Relaxed structures: amorphous SiO2/HfO2 with an oxide layer of 75% Ba and 25% Al

Each slab has the added oxide between SiO2 below and HfO2 above. Learned potentials melted, quenched and relaxed it. DFT then relaxed only its middle, for up to 12 steps.

A slab (Al2Ba6Hf24O105Si24), relaxed in r2SCAN:
161
Lattice="10.5 0 0 0 10.5 0 0 0 29" pbc="T T F"
O 4.016 4.548 5.072
O 9.2 5.596 5.143
O 1.372 5.433 5.191
O 5.059 8.904 5.152
O 6.581 5.103 5.277
O 3.246 7.139 5.251
O 7.426 7.683 5.317
O 5.934 2.507 5.435
O 7.062 10.428 5.389
O 8.515 2.015 5.538
O 2.529 9.743 5.53
O 0.161 3.307 5.711
Si 5.436 4.038 5.743
Si 2.9 5.617 5.659
Si 7.759 6.128 5.726
O 0.315 0.647 5.841
Si 3.629 8.592 5.823
Si 6.535 8.962 5.818
Si 0.003 4.905 5.864
Si 7.073 1.446 5.969
Si 9.963 1.967 6.241
Si 1.467 10.311 6.614
O 2.956 5.472 7.284
O 7.894 6.068 7.337
O 0.84 8.974 7.333
O 5.168 4.098 7.358
O 10.377 5.223 7.463
O 3.792 8.636 7.459
O 6.391 8.9 7.457
O 7.075 1.338 7.587
O 2.117 0.875 7.688
O 5.305 6.587 7.818
O 9.82 1.981 7.861
Si 4.356 5.309 8.082
O 4.625 1.343 8.167
Si 5.158 8.145 8.2
Si 9.157 5.873 8.316
O 9.566 7.456 8.537
Si 6.047 1.467 8.844
Si 0.261 8.549 8.822
Si 3.029 1.238 9.057
O 10.179 10.048 9.248
Si 10.326 1.158 9.25
O 6.134 2.913 9.643
O 4.177 4.943 9.632
O 1.331 1.703 9.694
O 5.096 8.417 9.749
O 9.12 5.242 9.772
O 1.212 7.898 9.924
Ba 1.225 4.261 9.979
O 3.383 10.457 10.046
O 6.022 0.36 10.085
O 3.517 2.58 10.104
Si 4.803 3.549 10.298
O 9.303 1.678 10.403
Si 4.808 9.829 10.477
Si 8.996 5.807 11.352
O 7.628 5.005 11.694
O 5.16 4.044 11.814
O 5.55 6.707 11.784
O 8.82 7.36 11.764
Si 8.948 1.102 11.916
O 8.123 10.19 11.943
O 10.345 5.237 12.017
O 4.758 9.341 12.039
Si 6.156 5.281 12.273
Ba 1.341 7.707 12.437
O 10.389 0.818 12.668
O 8.078 2.186 12.703
Si 5.227 7.937 12.834
Al 8.204 8.677 12.783
O 6.61 8.392 13.55
O 3.986 7.408 13.724
Ba 6.026 1.076 13.753
O 6.405 5.4 13.84
Ba 9.186 3.905 14.221
O 9.271 8.939 14.185
O 1.751 9.517 14.206
Hf 10.476 10.482 14.463
O 6.091 3.187 15.153
Si 6.13 4.772 15.333
O 1.897 6.089 15.295
Al 3.573 6.654 15.321
O 9.593 1.578 15.351
O 4.057 0.664 15.483
O 1.034 3.577 15.75
O 4.699 5.393 15.779
Hf 2.81 9.814 15.908
O 7.419 5.307 16.174
O 3.8 8.058 16.336
O 0.959 0.143 16.357
Si 1.088 5.122 16.385
O 10.021 5.498 16.617
Ba 8.016 7.956 16.593
Ba 4.027 2.948 16.848
Hf 0.275 2.074 16.937
O 2.059 4.941 17.678
Hf 8.264 4.713 18.024
O 5.998 9.071 18.034
O 2.627 9.559 18.038
O 2.029 1.868 18.079
O 6.415 3.776 18.078
O 9.967 8.564 18.101
O 9.678 3.266 18.21
O 9.722 0.82 18.259
Hf 4.161 8.307 18.479
Hf 0.733 10.016 18.667
O 8.272 6.455 18.817
O 3.796 6.568 19.164
O 4.828 1.333 19.368
O 7.485 1.329 19.733
Hf 2.269 5.379 19.654
Hf 6.298 10.14 19.722
Hf 6.06 2.911 19.777
O 0.652 6.37 19.763
Hf 9.62 7.616 19.847
Hf 9.411 2.036 19.878
Hf 2.576 1.965 20.024
O 0.792 1.093 20.189
O 1.28 3.612 20.222
O 4.109 3.67 20.173
O 8.02 3.738 20.177
O 4.541 9.208 20.23
O 0.678 8.965 20.305
O 7.912 9.016 20.256
O 2.621 0.071 21.882
O 6.124 0.07 21.88
O 9.62 0.071 21.885
O 2.622 5.319 21.871
O 6.124 5.32 21.87
O 9.622 5.319 21.869
O 2.622 2.79 22.069
O 6.12 2.791 22.07
O 9.62 2.792 22.071
O 2.622 8.045 22.074
O 6.121 8.044 22.074
O 9.622 8.044 22.075
Hf 0.872 3.905 22.352
Hf 4.371 3.904 22.354
Hf 7.87 3.906 22.352
Hf 0.872 9.159 22.367
Hf 4.372 9.157 22.364
Hf 7.871 9.158 22.365
Hf 2.621 1.322 23.464
Hf 6.121 1.319 23.463
Hf 9.62 1.323 23.466
Hf 2.621 6.566 23.456
Hf 6.121 6.567 23.456
Hf 9.621 6.565 23.457
O 0.872 0.025 23.841
O 4.375 0.023 23.838
O 7.869 0.024 23.841
O 0.871 5.271 23.826
O 4.372 5.271 23.827
O 7.874 5.272 23.827
O 0.872 2.467 23.881
O 4.37 2.465 23.885
O 7.869 2.467 23.882
O 0.872 7.711 23.886
O 4.37 7.711 23.886
O 7.869 7.712 23.885

A slab (Al2Ba6Hf24O105Si24), relaxed in r2SCAN:
161
Lattice="10.5 0 0 0 10.5 0 0 0 30" pbc="T T F"
O 4.233 2.712 5.541
O 6.726 3.791 5.471
O 1.91 1.123 5.93
O 9.252 4.657 5.967
O 4.84 5.424 6.135
Si 5.255 3.833 6.156
O 0.233 6.815 6.284
O 0.331 9.541 6.306
Si 3.357 1.663 6.457
Si 7.985 3.82 6.499
O 4.16 0.255 6.685
O 8.288 2.269 6.817
O 8.543 8.26 6.759
Si 10.364 5.351 6.922
Si 10.164 8.204 6.919
Si 1.011 0.326 7.032
O 1.026 4.237 7.065
O 6.202 9.382 7.158
O 4.175 7.852 7.291
Si 4.406 6.244 7.5
Si 4.647 9.438 7.538
O 10.489 1.35 7.737
O 2.946 2.609 7.738
O 5.408 3.419 7.752
Si 7.622 9.087 7.812
O 7.623 4.59 7.889
O 3.037 5.492 7.891
Si 8.918 1.454 8.055
Si 2.288 4.052 8.066
O 8.337 10.475 8.149
O 1.908 10.267 8.256
O 9.9 5.67 8.454
O 10.433 8.205 8.533
Si 6.268 4.406 8.742
O 5.475 5.844 8.709
O 4.267 9.809 9.079
O 7.386 8.302 9.197
O 8.599 2.178 9.453
Si 10.288 6.881 9.46
O 2.152 4.146 9.7
Si 2.756 10.089 9.652
O 6.451 3.596 10.141
O 1.118 6.511 10.275
O 3.689 6.404 10.539
O 6.554 0.891 10.58
Si 7.413 2.285 10.579
Si 2.317 5.494 10.603
O 2.613 8.744 10.594
O 2.467 0.789 10.688
O 9.266 7.215 10.66
Si 7.692 7.718 10.688
O 5.166 8.958 11.161
O 6.787 6.594 11.296
Si 3.901 7.938 11.306
O 7.685 9.137 11.545
Si 6.298 10.063 11.566
O 7.97 2.712 12.031
Si 1.778 0.874 12.22
O 2.134 5.029 12.153
O 0.426 0.015 12.388
O 1.415 2.491 12.431
Ba 5.256 5.053 12.485
O 3.654 7.534 12.809
Ba 1.164 8.045 12.845
O 6.197 0.127 13.033
Si 2.079 3.754 13.201
O 2.762 0.496 13.439
Si 8.081 3.084 13.654
O 3.504 3.509 13.838
O 8.918 4.521 13.87
Ba 8.521 10.05 13.89
O 6.606 3.446 14.208
O 8.915 1.954 14.412
O 0.994 4.077 14.433
Ba 4.87 1.257 14.758
O 10.427 6.407 14.836
Si 10.128 4.826 14.932
Ba 0.841 1.471 15.183
O 0.753 9.052 15.196
Al 10.198 7.789 15.853
O 8.46 7.994 15.87
O 6.862 10.106 16.044
Ba 6.97 5.34 16.139
O 9.635 4.357 16.43
O 3.338 7.774 16.691
Si 7.265 8.761 16.769
Hf 1.989 9.216 16.866
O 3.295 0.386 16.967
O 6.143 7.586 16.979
O 0.454 0.148 17.408
O 0.406 7.847 17.432
Hf 4.465 7.542 18.269
O 8.021 8.965 18.251
O 8.226 2.294 18.359
O 8.226 5.888 18.417
O 5.439 5.437 18.488
O 0.303 2.514 18.614
Hf 9.422 4.087 18.553
O 5.189 2.407 18.697
O 5.406 9.392 18.696
Hf 4.234 0.499 18.755
Hf 9.633 0.741 18.753
O 0.244 5.645 18.802
O 2.8 9.073 18.86
Hf 9.628 7.444 18.987
Al 4.582 4.053 19.231
O 3.218 6.502 19.439
O 10.152 9.352 19.458
O 2.877 3.876 19.621
Hf 6.929 2.243 20.047
O 2.769 0.802 20.057
Hf 6.923 5.834 20.088
Hf 6.921 9.251 20.113
O 8.044 0.504 20.154
Hf 1.557 2.44 20.191
O 8.072 4.044 20.158
Hf 1.678 5.69 20.175
Hf 1.443 9.509 20.228
O 8.161 7.526 20.442
O 5.639 7.514 20.502
O 5.582 0.582 20.601
O 0.309 0.792 20.615
O 0.671 7.5 20.595
O 0.406 4.036 20.725
O 5.59 4.082 20.674
O 1.564 2.331 22.284
O 6.814 2.333 22.283
O 1.562 5.821 22.285
O 6.813 5.823 22.285
O 1.56 9.322 22.281
O 6.81 9.327 22.279
O 4.287 2.323 22.484
O 9.535 2.325 22.477
O 4.284 5.821 22.484
O 9.534 5.824 22.481
O 4.282 9.319 22.477
O 9.533 9.325 22.472
Hf 0.148 0.575 22.763
Hf 5.396 0.571 22.765
Hf 0.151 4.074 22.767
Hf 5.401 4.073 22.771
Hf 0.147 7.574 22.764
Hf 5.396 7.571 22.767
Hf 2.812 2.321 23.871
Hf 8.062 2.323 23.867
Hf 2.811 5.819 23.872
Hf 8.062 5.824 23.87
Hf 2.809 9.317 23.868
Hf 8.061 9.323 23.863
O 1.514 0.575 24.237
O 6.765 0.577 24.237
O 1.517 4.074 24.245
O 6.768 4.076 24.247
O 1.514 7.571 24.24
O 6.766 7.578 24.238
O 3.954 0.566 24.29
O 9.207 0.571 24.288
O 3.96 4.069 24.297
O 9.21 4.072 24.291
O 3.955 7.571 24.295
O 9.207 7.577 24.289

A slab (Al2Ba6Hf24O105Si24), relaxed in r2SCAN:
161
Lattice="10.5 0 0 0 10.5 0 0 0 30" pbc="T T F"
O 2.177 1.953 5.268
O 4.917 3.121 5.53
O 10.025 1.533 5.686
O 7.594 2.522 5.782
O 1.139 9.95 5.788
O 7.888 10.375 5.915
Si 1.027 1.058 6.046
Si 3.613 2.255 6.041
O 4.228 0.771 6.215
Si 8.544 1.323 6.331
O 7.317 7.693 6.312
Si 6.32 3.353 6.367
O 6.665 4.953 6.375
O 0.892 7.412 6.527
O 9.104 5.886 6.648
O 3.289 8.769 6.666
Si 1.653 8.799 6.835
O 0.946 4.78 6.869
Si 7.343 9.203 6.915
Si 7.544 6.204 6.955
Si 0.102 6.146 7.177
Si 4.272 9.977 7.185
O 3.107 3.1 7.341
O 5.803 9.532 7.307
O 1.308 1.248 7.652
O 6.145 2.661 7.846
Si 2.081 4.221 7.877
O 8.712 1.345 7.976
O 3.034 5.487 8.232
O 8.376 9.32 8.195
O 1.35 9.315 8.377
O 7.179 6.339 8.534
O 3.615 0.023 8.57
Si 2.012 0.276 8.763
O 10.498 6.438 8.756
Si 8.544 0.18 9.099
O 1.512 3.666 9.302
Si 5.878 2.992 9.393
O 5.28 4.494 9.388
Si 4.03 5.473 9.488
O 6.514 8.579 9.604
O 4.74 6.885 9.703
O 7.071 0.511 9.832
Si 6.375 7.019 9.78
O 4.685 2.117 10.072
O 9.69 0.09 10.159
O 7.243 3.069 10.195
O 2.257 0.738 10.329
Si 10.008 6.14 10.309
O 8.721 5.174 10.403
Si 6.273 9.829 10.544
O 4.69 10.026 10.749
Si 3.851 0.945 10.797
Si 1.749 4.222 10.809
O 3.199 5.051 10.821
O 0.739 5.427 11.089
Si 8.253 3.827 11.223
O 9.705 7.467 11.225
O 6.739 6.814 11.386
O 9.485 2.995 11.7
O 1.973 3.087 11.903
O 6.926 9.466 11.995
O 3.84 1.095 12.387
Ba 9.547 0.69 12.523
O 7.207 4.123 12.505
Si 6.766 7.947 12.612
Si 9.71 7.504 12.881
Ba 2.841 9.156 13.031
Ba 4.577 5.272 13.177
O 9.833 6.003 13.422
O 0.185 8.639 13.448
Si 2.017 2.789 13.534
O 5.418 7.817 13.454
O 8.153 7.853 13.509
O 1.302 1.407 13.923
Al 4.563 1.577 13.925
O 6.286 1.998 13.881
Si 7.189 3.353 13.975
O 3.549 3.001 14.102
O 1.322 4.129 14.13
O 8.712 3.172 14.486
Hf 10.094 4.603 14.789
O 6.416 4.416 14.901
O 3.974 0.356 14.999
O 2.764 8.161 15.497
O 4.202 5.619 15.761
Ba 5.384 9.104 15.933
O 10.083 6.361 16.041
Ba 1.545 10.328 16.058
Al 5.872 5.391 16.222
O 6.924 6.806 16.156
Hf 8.585 7.693 16.155
O 8.12 9.646 16.247
O 0.102 3.937 16.648
Hf 3.001 6.776 16.855
O 7.871 2.483 17.416
O 10.103 0.88 17.563
Hf 7.953 0.487 17.74
O 1.982 5.218 17.735
O 5.837 4.614 17.763
O 4.58 7.436 17.843
Ba 3.512 3.234 17.965
Hf 9.945 2.863 18.096
Hf 0.105 5.916 18.061
O 9.01 7.494 18.095
O 1.446 7.607 18.128
O 6.039 0.078 18.212
O 9.041 4.615 18.662
Hf 7.115 3.753 18.966
O 1.914 10.052 18.963
O 1.152 2.335 19.28
O 8.787 9.992 19.257
Hf 0.223 0.314 19.498
O 5.526 2.497 19.493
O 8.716 2.158 19.685
Hf 5.247 7.226 19.735
Hf 8.845 8.102 20.019
Hf 2.01 8.185 19.951
O 6.827 5.907 20.061
O 10.467 6.385 20.103
O 6.712 8.675 20.101
O 4.017 8.918 20.1
Hf 5.444 10.363 20.105
O 3.454 6.335 20.177
O 0.151 8.967 20.485
O 3.462 3.669 20.989
O 0.026 3.767 21.141
O 3.818 1.043 21.19
O 7.078 3.642 21.151
O 6.769 0.953 21.254
O 0.084 1.218 21.343
Hf 5.218 2.735 21.511
Hf 1.718 2.773 21.454
Hf 8.858 2.753 21.592
O 1.756 7.159 21.895
O 5.257 7.158 21.889
O 8.77 7.155 21.894
Hf 0.027 5.621 22.093
Hf 3.527 5.625 22.092
Hf 7.032 5.622 22.091
O 1.776 4.636 22.59
O 5.277 4.638 22.589
O 8.776 4.632 22.599
O 1.76 9.729 22.571
O 5.266 9.731 22.56
O 8.76 9.725 22.574
Hf 0.006 0.328 23.119
Hf 3.507 0.33 23.108
Hf 7.009 0.33 23.12
O 1.766 1.666 23.274
O 5.265 1.666 23.276
O 8.767 1.662 23.292
Hf 1.763 8.061 23.7
Hf 5.264 8.066 23.695
Hf 8.766 8.058 23.702
O 0.017 6.807 23.838
O 3.517 6.811 23.832
O 7.017 6.813 23.829
O 0.012 9.248 24.42
O 3.519 9.252 24.412
O 7.006 9.251 24.42

A slab (Al2Ba6Hf24O105Si24), relaxed in r2SCAN:
161
Lattice="10.5 0 0 0 10.5 0 0 0 29" pbc="T T F"
O 7.251 0.693 5.092
O 0.292 7.362 5.123
O 4.544 0.043 5.176
O 1.915 9.595 5.248
O 9.718 9.804 5.208
O 3.735 7.748 5.317
O 0.119 4.393 5.541
O 5.562 2.706 5.566
Si 5.759 1.071 5.729
Si 0.486 8.895 5.693
Si 3.477 9.357 5.698
Si 8.717 0.44 5.824
O 9.642 1.796 5.823
O 4.323 5.068 5.823
Si 0.344 5.976 6.02
Si 3.5 6.407 6.279
Si 5.507 4.121 6.438
Si 10.071 3.192 6.535
O 1.92 6.02 6.497
O 6.832 5.11 6.57
O 9.479 6.137 6.949
O 5.866 0.78 7.326
O 8.721 3.647 7.3
O 0.529 8.757 7.327
O 3.595 9.379 7.327
O 8.28 10.356 7.296
Si 8.234 5.179 7.437
O 4.152 6.838 7.706
O 6.113 8.684 7.712
O 0.654 3.058 7.751
O 5.189 3.599 7.946
Si 6.819 10.139 7.979
Si 4.563 8.34 8.131
O 3.008 1.745 8.206
O 0.574 0.648 8.323
Si 1.419 1.973 8.577
Si 0.458 9.596 8.699
O 8.008 5.476 9.003
O 3.187 4.762 9.297
Si 4.634 4.199 9.368
O 0.169 5.356 9.526
O 6.945 10.328 9.53
O 1.809 9.268 9.575
O 4.225 8.427 9.725
O 9.733 9.112 9.653
Si 3.367 1.805 9.801
Si 9.223 5.452 10.109
O 1.79 2.16 10.198
O 4.548 2.784 10.271
O 3.846 0.414 10.43
O 5.64 5.06 10.355
Si 3.18 9.447 10.436
Ba 2.033 6.4 10.553
O 9.02 6.83 10.967
Si 9.387 8.394 11.092
Ba 6.648 1.396 11.2
O 8.963 4.206 11.184
Si 5.812 5.636 11.848
O 5.982 7.247 11.783
O 8.103 9.018 11.872
O 2.83 9.052 11.932
O 0.172 8.552 12.022
Si 6.64 8.573 12.482
Si 8.455 4.088 12.718
O 6.977 4.881 12.693
O 4.435 5.27 12.733
O 5.905 9.949 12.7
Al 1.396 9.41 12.868
O 8.152 2.556 13.184
O 0.841 0.369 13.722
O 9.37 4.692 13.921
O 6.963 7.992 14.021
Ba 0.77 2.824 14.309
Si 4.254 5.185 14.359
O 1.763 8.657 14.389
Ba 7.81 0.083 14.742
O 2.912 5.93 14.813
O 4.295 3.621 14.89
O 5.593 5.873 15.02
O 4.503 8.208 15.142
Si 5.934 7.509 15.179
Al 2.849 7.665 15.255
Ba 7.332 3.91 15.511
O 9.671 9.053 15.633
Hf 0.737 10.049 15.639
O 5.781 1.679 15.944
O 9.987 1.29 15.966
O 2.896 1.57 15.953
Si 4.301 2.37 15.981
O 6.804 7.615 16.527
Ba 9.733 6.767 16.607
O 1.907 7.841 16.753
O 4.323 2.828 17.583
O 1.041 0.004 17.736
O 7.935 2.661 17.697
O 7.857 0.131 17.816
O 1.14 5.405 17.841
O 7.661 5.371 17.761
O 0.924 2.624 17.856
O 4.413 5.43 17.876
O 4.428 0.285 18.003
Hf 9.657 1.521 17.994
O 4.415 7.908 18.027
Hf 6.215 1.425 18.144
Hf 2.612 1.49 18.167
Hf 2.722 6.657 18.205
Hf 6.071 6.661 18.197
O 9.681 8.335 18.915
Hf 0.852 4.143 19.361
Hf 4.405 4.08 19.416
Hf 7.989 4.164 19.36
O 6.452 8.195 19.431
Hf 0.854 9.346 19.428
Hf 4.415 9.358 19.384
Hf 8.038 9.405 19.414
O 6.128 2.929 19.48
O 9.632 2.932 19.503
O 2.45 8.162 19.544
O 2.728 2.922 19.591
O 2.624 0.197 19.829
O 6.193 0.202 19.847
O 9.717 0.267 19.81
O 2.718 5.447 19.907
O 9.649 5.38 19.874
O 6.138 5.453 19.895
O 0.924 4.308 21.516
O 4.423 4.306 21.514
O 7.92 4.308 21.517
O 0.925 9.558 21.513
O 4.422 9.555 21.515
O 7.921 9.557 21.512
O 0.924 1.584 21.709
O 4.422 1.581 21.709
O 7.922 1.584 21.708
O 0.922 6.833 21.707
O 4.422 6.83 21.709
O 7.922 6.832 21.708
Hf 2.672 0.467 22
Hf 6.172 0.467 21.999
Hf 9.672 0.47 21.996
Hf 2.671 5.716 21.997
Hf 6.171 5.716 22
Hf 9.671 5.718 22
Hf 0.924 3.053 23.1
Hf 4.423 3.052 23.098
Hf 7.923 3.052 23.1
Hf 0.923 8.303 23.096
Hf 4.423 8.3 23.098
Hf 7.923 8.303 23.096
O 2.672 1.903 23.527
O 6.173 1.903 23.526
O 9.672 1.905 23.524
O 2.673 4.344 23.471
O 6.17 4.343 23.472
O 9.672 4.346 23.473
O 2.671 7.152 23.523
O 6.173 7.153 23.525
O 9.672 7.156 23.524
O 2.672 9.593 23.472
O 6.173 9.594 23.471
O 9.671 9.596 23.466

A slab (Al2Ba6Hf24O105Si24), relaxed in r2SCAN:
161
Lattice="10.5 0 0 0 10.5 0 0 0 29" pbc="T T F"
O 6.674 5.241 5.133
O 9.338 4.465 5.273
O 5.724 2.921 5.377
O 8.583 6.984 5.362
O 5.652 0.36 5.506
O 0.932 2.723 5.649
O 3.814 4.537 5.588
O 0.122 8.522 5.604
O 7.84 9.416 5.6
O 1.144 0.239 5.847
Si 5.435 4.437 5.831
Si 8.158 5.497 5.762
O 5.369 8.294 5.753
O 3.397 1.702 5.94
O 3.029 6.829 5.969
Si 9.041 8.372 6.018
Si 5.002 1.686 6.123
Si 0.051 3.935 6.227
Si 6.322 9.556 6.166
Si 1.845 1.586 6.349
O 1.177 5.092 6.449
O 2.973 9.179 6.494
Si 1.333 9.261 6.451
Si 2.759 5.348 6.55
Si 4.019 7.942 6.584
O 5.596 4.886 7.393
O 8.157 5.403 7.39
O 9.838 3.473 7.622
O 8.956 8.503 7.64
O 5.412 1.902 7.668
O 6.14 9.698 7.784
O 1.737 1.59 7.969
O 4.577 7.365 8.021
O 0.969 8.95 8.008
O 3.217 5.222 8.133
Si 8.679 4.283 8.44
Si 4.744 5.787 8.446
O 9.903 0.354 8.702
Si 9.995 9.21 8.653
O 7.448 3.324 8.898
Si 6.297 2.214 8.961
Si 0.79 1.116 9.283
Si 6.497 9.855 9.382
O 7.035 0.892 9.519
O 9.528 5.047 9.546
O 5.157 2.817 9.931
O 5.075 5.81 9.999
O 7.44 8.757 10.029
O 1.632 0.098 10.149
O 9.875 8.457 10.073
O 0.2 2.278 10.289
O 5.101 9.975 10.297
Ba 2.458 8.468 10.542
O 7.574 6.349 10.624
Si 8.586 7.702 10.916
O 1.29 5.01 10.954
Si 10.142 5.196 11.019
Si 6.174 5.881 11.206
Si 5.021 3.141 11.481
O 9.82 6.655 11.581
O 3.565 3.706 11.827
Si 10.341 2.504 11.879
O 9.563 3.971 11.929
O 6.055 4.371 11.86
Si 4.937 10.491 11.858
O 5.208 1.65 12.211
Si 2.1 4.33 12.2
O 5.7 7.061 12.268
O 8.134 8.223 12.437
O 3.53 10.013 12.389
O 1.283 2.953 12.64
O 6.123 9.797 12.746
O 9.653 1.412 12.782
Si 6.625 8.262 12.996
O 2.232 5.344 13.401
Ba 2.802 1.277 14.15
Ba 7.718 1.64 14.397
Ba 4.538 5.623 14.644
O 6.487 7.94 14.562
O 6.528 4.175 14.794
Ba 0.862 4.576 15.529
Ba 0.892 8.457 15.582
Al 7.724 4.748 15.844
Al 7.672 8.077 15.834
O 2.972 3.131 15.889
O 8.455 6.441 15.918
O 8.525 9.617 15.853
O 8.86 3.381 15.998
O 2.618 6.593 16.026
O 2.508 10.288 16.118
O 7.288 1.303 17.594
O 7.329 4.789 17.633
O 7.23 8.141 17.57
O 9.829 1.228 17.745
O 4.617 4.884 17.669
O 4.536 8.287 17.715
O 4.363 1.284 17.816
Hf 3.401 3.203 17.793
O 2.07 4.802 17.849
O 9.808 8.22 17.813
O 9.87 4.864 17.903
O 1.99 8.294 17.857
Hf 3.301 9.931 17.888
Hf 8.49 10.074 17.911
Hf 8.548 2.954 18.011
Hf 3.14 6.574 17.962
Hf 8.561 6.503 18.184
O 1.782 2.745 19.042
Hf 5.852 1.279 19.231
Hf 0.725 4.745 19.342
Hf 5.882 4.787 19.274
Hf 0.641 8.3 19.348
Hf 5.846 8.259 19.267
O 7.016 9.999 19.332
O 1.792 10.247 19.253
Hf 0.516 1.253 19.379
O 7.033 3.028 19.426
O 7.058 6.519 19.532
O 1.754 6.539 19.56
O 4.537 3.108 19.708
O 4.524 6.54 19.727
O 4.542 9.992 19.746
O 9.726 10.001 19.739
O 9.772 3.023 19.754
O 9.779 6.574 19.816
O 0.416 1.286 21.425
O 5.664 1.277 21.421
O 0.409 4.794 21.422
O 5.658 4.78 21.416
O 0.417 8.3 21.432
O 5.666 8.275 21.423
O 3.135 1.284 21.617
O 8.385 1.284 21.621
O 3.129 4.783 21.608
O 8.382 4.79 21.615
O 3.136 8.286 21.62
O 8.387 8.288 21.627
Hf 4.245 3.034 21.897
Hf 9.495 3.039 21.902
Hf 4.249 6.533 21.899
Hf 9.499 6.538 21.911
Hf 4.251 10.034 21.904
Hf 9.503 10.039 21.916
Hf 1.662 1.287 23.01
Hf 6.911 1.282 23.008
Hf 1.661 4.787 23.005
Hf 6.907 4.783 23.004
Hf 1.667 8.288 23.015
Hf 6.912 8.281 23.012
O 0.361 3.046 23.376
O 2.805 3.038 23.427
O 5.61 3.033 23.374
O 8.052 3.035 23.427
O 0.368 6.543 23.385
O 2.811 6.533 23.426
O 5.614 6.526 23.377
O 8.057 6.531 23.436
O 0.367 10.046 23.396
O 2.81 10.039 23.432
O 5.615 10.03 23.381
O 8.057 10.035 23.438

A slab (Al2Ba6Hf24O105Si24), relaxed in r2SCAN:
161
Lattice="10.5 0 0 0 10.5 0 0 0 29" pbc="T T F"
O 9.456 5.36 5.093
O 6.75 5.894 5.115
O 4.896 7.964 5.089
O 4.37 0.25 5.39
O 0.571 7.324 5.39
O 1.628 4.806 5.476
O 4.18 5.397 5.547
O 2.514 9.02 5.491
Si 5.356 6.507 5.708
O 3.513 2.834 5.835
Si 0.357 5.767 5.829
Si 4.083 9.208 5.814
O 0.042 10.028 5.844
O 6.089 2.103 5.856
Si 8.049 5.33 5.92
Si 3.06 4.377 6.148
Si 1.043 8.726 6.05
Si 4.574 1.642 6.208
O 7.927 3.803 6.429
O 8.487 1.21 6.625
Si 7.349 2.369 6.837
Si 9.803 0.37 7.048
O 8.207 6.273 7.241
O 5.62 6.753 7.291
O 0.142 5.611 7.45
O 4.476 9.098 7.394
O 1.114 8.47 7.642
O 4.504 1.344 7.812
O 0.369 1.413 7.752
O 2.906 4.525 7.772
Si 4.758 7.742 8.228
O 9.441 9.755 8.176
O 6.78 2.412 8.373
Si 9.351 6.058 8.355
O 3.315 7.041 8.395
Si 0.017 8.71 8.8
Si 5.613 1.49 9.005
Si 3.087 5.535 9.07
Si 0.773 1.969 9.188
O 2.373 2.028 9.24
O 9.674 7.401 9.178
O 0.225 3.455 9.412
O 8.811 5.077 9.512
O 6.368 0.195 9.627
O 5.179 8.157 9.74
O 1.773 5.732 10.029
O 0.946 9.137 10.023
O 4.268 4.992 10.071
O 3.549 10.328 10.086
O 4.741 2.12 10.247
O 0.234 1.079 10.439
Si 3.3 1.404 10.387
Si 9.651 4.061 10.44
Si 4.309 9.078 10.784
O 8.704 2.924 11.024
Si 6.781 10.382 11.205
O 6.511 4.148 11.405
O 3.046 8.273 11.459
Si 1.442 8.662 11.467
O 7.935 9.373 11.462
Si 4.975 4.779 11.59
Si 1.218 5.871 11.559
O 10.438 4.84 11.655
O 2.438 1.546 11.785
Si 0.853 0.971 11.925
O 6.834 1.363 11.925
O 0.576 7.359 11.852
O 5.377 9.661 11.86
Si 7.394 2.897 11.983
O 5.165 6.294 12.2
O 1.083 9.923 12.432
Ba 7.626 7.146 12.478
O 4.334 3.807 12.684
O 2.297 5.661 12.703
O 0.116 1.784 13.05
O 7.84 3.114 13.522
Hf 3.838 6.853 13.796
Ba 2.179 3.328 13.887
O 2.979 8.441 14.283
O 8.776 10.46 14.562
Hf 9.048 1.793 14.667
O 5.573 7.212 14.758
Ba 5.971 10.265 15.076
O 3.468 5.446 15.167
Ba 5.919 4.006 15.295
Ba 1.06 9.793 15.253
O 7.98 6.405 15.457
O 0.28 2.032 15.655
O 0.743 4.729 15.957
O 7.662 2.155 16.107
O 4.556 1.564 16.242
Al 6.507 7.145 16.298
O 0.498 7.494 16.31
Al 2.361 5.28 16.449
Hf 9.648 5.957 16.378
O 6.529 8.749 16.938
O 2.675 3.698 17.207
Hf 0.634 2.932 17.393
O 9.137 4.211 17.501
O 6.004 5.98 17.568
O 2.006 1.358 17.854
O 2.367 6.232 17.884
Hf 3.995 2.289 17.962
O 5.852 3.287 17.957
O 9.631 1.662 18.069
Hf 7.757 2.571 18.102
O 9.501 6.726 18.172
Hf 0.953 7.69 18.311
O 2.626 8.849 18.65
O 0.072 9.462 18.664
O 0.676 4.084 19.179
Ba 5.457 8.755 19.197
Hf 5.858 5.025 19.347
Hf 2.197 0.099 19.401
Hf 9.454 0.311 19.499
O 4.022 3.829 19.528
Hf 9.26 5.231 19.495
O 4 0.933 19.593
O 7.587 1.055 19.573
O 7.695 3.921 19.628
Hf 2.491 5.064 19.552
O 4.209 6.363 19.978
O 7.522 6.397 19.993
O 0.725 6.543 20.001
O 0.603 1.192 20.096
O 2.353 5.191 21.607
O 5.86 5.192 21.608
O 9.354 5.188 21.61
O 2.353 10.441 21.606
O 5.863 10.441 21.608
O 9.354 10.439 21.611
O 2.352 2.465 21.799
O 5.855 2.466 21.801
O 9.352 2.464 21.807
O 2.355 7.716 21.798
O 5.857 7.716 21.802
O 9.355 7.715 21.804
Hf 0.602 1.349 22.093
Hf 7.603 1.349 22.095
Hf 4.105 1.352 22.09
Hf 0.604 6.6 22.092
Hf 4.105 6.602 22.09
Hf 7.606 6.599 22.094
Hf 2.354 3.936 23.188
Hf 5.855 3.935 23.191
Hf 9.353 3.935 23.194
Hf 2.356 9.186 23.189
Hf 5.858 9.186 23.191
Hf 9.356 9.185 23.193
O 0.605 2.787 23.618
O 4.102 2.788 23.614
O 7.601 2.785 23.621
O 0.603 5.228 23.564
O 4.103 5.228 23.56
O 7.604 5.226 23.567
O 0.607 8.037 23.616
O 4.105 8.038 23.616
O 7.606 8.034 23.62
O 0.605 10.477 23.566
O 4.106 10.478 23.559
O 7.605 10.476 23.569
